Relaxed structures from a DFT study of Ti(HCl)NCl3 adsorbed on N/Ti-terminated TiN(100)

They can include metastable forms and reference structures, such as a clean host or a free molecule. Learned potentials proposed many of the starting structures, and made any amorphous part.

A slab (Cl4HN49Ti49), relaxed in rev-vdW-DF2 with the first 48 atoms held:
103
Lattice="10.7848 0 0 -4.148 9.9552 0 0 0 25" pbc="T T F"
N 0.01 0 6
Ti 2.084 0.415 6
N 4.158 0.83 6
Ti 6.232 1.244 6
N 8.306 1.659 6
Ti -0.405 2.074 6
N 1.669 2.489 6
Ti 3.743 2.904 6
N 5.817 3.318 6
Ti 7.891 3.733 6
N -0.82 4.148 6
Ti 1.254 4.563 6
N 3.328 4.978 6
Ti 5.402 5.392 6
N 7.476 5.807 6
Ti -1.234 6.222 6
N 0.84 6.637 6
Ti 2.914 7.052 6
N 4.988 7.466 6
Ti 7.062 7.881 6
N -1.649 8.296 6
Ti 0.425 8.711 6
N 2.499 9.126 6
Ti 4.573 9.54 6
Ti 0.01 0 8.115
N 2.084 0.415 8.115
Ti 4.158 0.83 8.115
N 6.232 1.244 8.115
Ti 8.306 1.659 8.115
N -0.405 2.074 8.115
Ti 1.669 2.489 8.115
N 3.743 2.904 8.115
Ti 5.817 3.318 8.115
N 7.891 3.733 8.115
Ti -0.82 4.148 8.115
N 1.254 4.563 8.115
Ti 3.328 4.978 8.115
N 5.402 5.392 8.115
Ti 7.476 5.807 8.115
N -1.234 6.222 8.115
Ti 0.84 6.637 8.115
N 2.914 7.052 8.115
Ti 4.988 7.466 8.115
N 7.062 7.881 8.115
Ti -1.649 8.296 8.115
N 0.425 8.711 8.115
Ti 2.499 9.126 8.115
N 4.573 9.54 8.115
Ti 2.058 0.409 10.22
N 4.16 0.83 10.238
Ti 6.269 1.204 10.221
Ti -0.423 2.049 10.226
N 1.666 2.488 10.239
Ti 3.749 2.896 10.208
N 5.817 3.313 10.242
Ti 7.894 3.71 10.22
N -0.82 4.145 10.24
Ti 1.253 4.559 10.215
N 3.326 4.983 10.243
Ti 5.399 5.421 10.219
N 7.474 5.809 10.239
Ti -1.244 6.225 10.21
N 0.84 6.636 10.24
Ti 2.927 7.096 10.222
Ti 7.026 7.903 10.224
N -1.649 8.296 10.243
Ti 0.456 8.719 10.207
N 8.308 1.653 10.258
N 4.984 7.474 10.257
N 2.509 9.127 10.274
N 6.633 9.954 10.27
Ti 4.565 9.539 10.366
Ti 4.14 0.842 12.223
Ti 1.672 2.504 12.231
Ti 5.801 3.329 12.224
Ti -0.81 4.161 12.229
Ti 3.316 4.96 12.228
Ti 7.49 5.8 12.224
Ti 0.829 6.619 12.228
Ti -1.65 8.28 12.228
N 2.113 0.421 12.34
N 6.202 1.266 12.315
N -0.39 2.097 12.332
N 7.885 3.762 12.332
N 5.404 5.363 12.331
N 2.891 7.018 12.319
N 7.08 7.87 12.328
N 0.394 8.702 12.343
Ti 0.103 0.022 12.367
Ti 8.3 1.732 12.364
N 3.743 2.905 12.371
N 1.253 4.564 12.376
N -1.236 6.223 12.375
Ti 5.006 7.399 12.364
N 4.574 9.543 12.512
Ti 2.41 9.108 12.606
N 2.644 9.154 14.429
Ti 4.359 9.499 14.55
Cl 8.256 1.939 14.835
Cl 5.048 7.19 14.834
Cl 0.312 0.062 14.863
H 5.831 9.788 17.04
Cl 4.579 9.542 17.316

A slab (Cl4HN49Ti49), relaxed in rev-vdW-DF2 with the first 48 atoms held:
103
Lattice="10.7848 0 0 -4.148 9.9552 0 0 0 25" pbc="T T F"
N 0.01 0 6
Ti 2.084 0.415 6
N 4.158 0.83 6
Ti 6.232 1.244 6
N 8.306 1.659 6
Ti -0.405 2.074 6
N 1.669 2.489 6
Ti 3.743 2.904 6
N 5.817 3.318 6
Ti 7.891 3.733 6
N -0.82 4.148 6
Ti 1.254 4.563 6
N 3.328 4.978 6
Ti 5.402 5.392 6
N 7.476 5.807 6
Ti -1.234 6.222 6
N 0.84 6.637 6
Ti 2.914 7.052 6
N 4.988 7.466 6
Ti 7.062 7.881 6
N -1.649 8.296 6
Ti 0.425 8.711 6
N 2.499 9.126 6
Ti 4.573 9.54 6
Ti 0.01 0 8.115
N 2.084 0.415 8.115
Ti 4.158 0.83 8.115
N 6.232 1.244 8.115
Ti 8.306 1.659 8.115
N -0.405 2.074 8.115
Ti 1.669 2.489 8.115
N 3.743 2.904 8.115
Ti 5.817 3.318 8.115
N 7.891 3.733 8.115
Ti -0.82 4.148 8.115
N 1.254 4.563 8.115
Ti 3.328 4.978 8.115
N 5.402 5.392 8.115
Ti 7.476 5.807 8.115
N -1.234 6.222 8.115
Ti 0.84 6.637 8.115
N 2.914 7.052 8.115
Ti 4.988 7.466 8.115
N 7.062 7.881 8.115
Ti -1.649 8.296 8.115
N 0.425 8.711 8.115
Ti 2.499 9.126 8.115
N 4.573 9.54 8.115
N 0.011 0.003 10.244
Ti 2.077 0.458 10.206
N 4.16 0.833 10.243
Ti 6.242 1.27 10.221
Ti -0.407 2.112 10.227
Ti 3.744 2.902 10.223
Ti 1.225 4.521 10.228
N 3.327 4.977 10.248
Ti 5.439 5.369 10.222
Ti -1.252 6.181 10.213
N 0.839 6.631 10.244
Ti 2.922 7.05 10.209
N 4.988 7.464 10.24
Ti 7.063 7.852 10.219
N -1.647 8.298 10.241
Ti 0.429 8.72 10.215
N 2.498 9.128 10.239
Ti 4.566 9.564 10.22
N 8.31 1.667 10.26
N 1.669 2.491 10.267
N 5.824 3.319 10.265
N -0.822 4.145 10.264
N 7.48 5.799 10.255
Ti 7.904 3.738 10.392
Ti 4.155 0.818 12.238
Ti 3.318 4.987 12.235
Ti 0.846 6.656 12.227
Ti 4.97 7.476 12.225
Ti -1.633 8.309 12.221
Ti 2.484 9.111 12.23
Ti -4.116 9.948 12.228
N 2.089 0.395 12.322
N 6.222 1.222 12.328
N -0.385 2.046 12.297
N 3.735 2.902 12.305
N 5.383 5.408 12.327
N -1.216 6.259 12.309
N 7.06 7.916 12.334
N 4.577 9.509 12.336
Ti 8.313 1.567 12.363
Ti 5.749 3.307 12.378
N 1.276 4.581 12.36
Ti 7.454 5.894 12.36
N 2.912 7.051 12.371
N 0.424 8.71 12.376
Ti 1.694 2.471 12.463
N 7.897 3.739 12.482
Ti -0.755 4.167 12.478
Ti 8.041 3.779 14.438
N -0.935 4.079 14.457
Cl 1.825 2.361 14.795
Cl 8.372 1.428 14.85
Cl 5.636 3.265 14.855
Cl 7.438 6.065 14.851
H -0.105 3.861 15.026
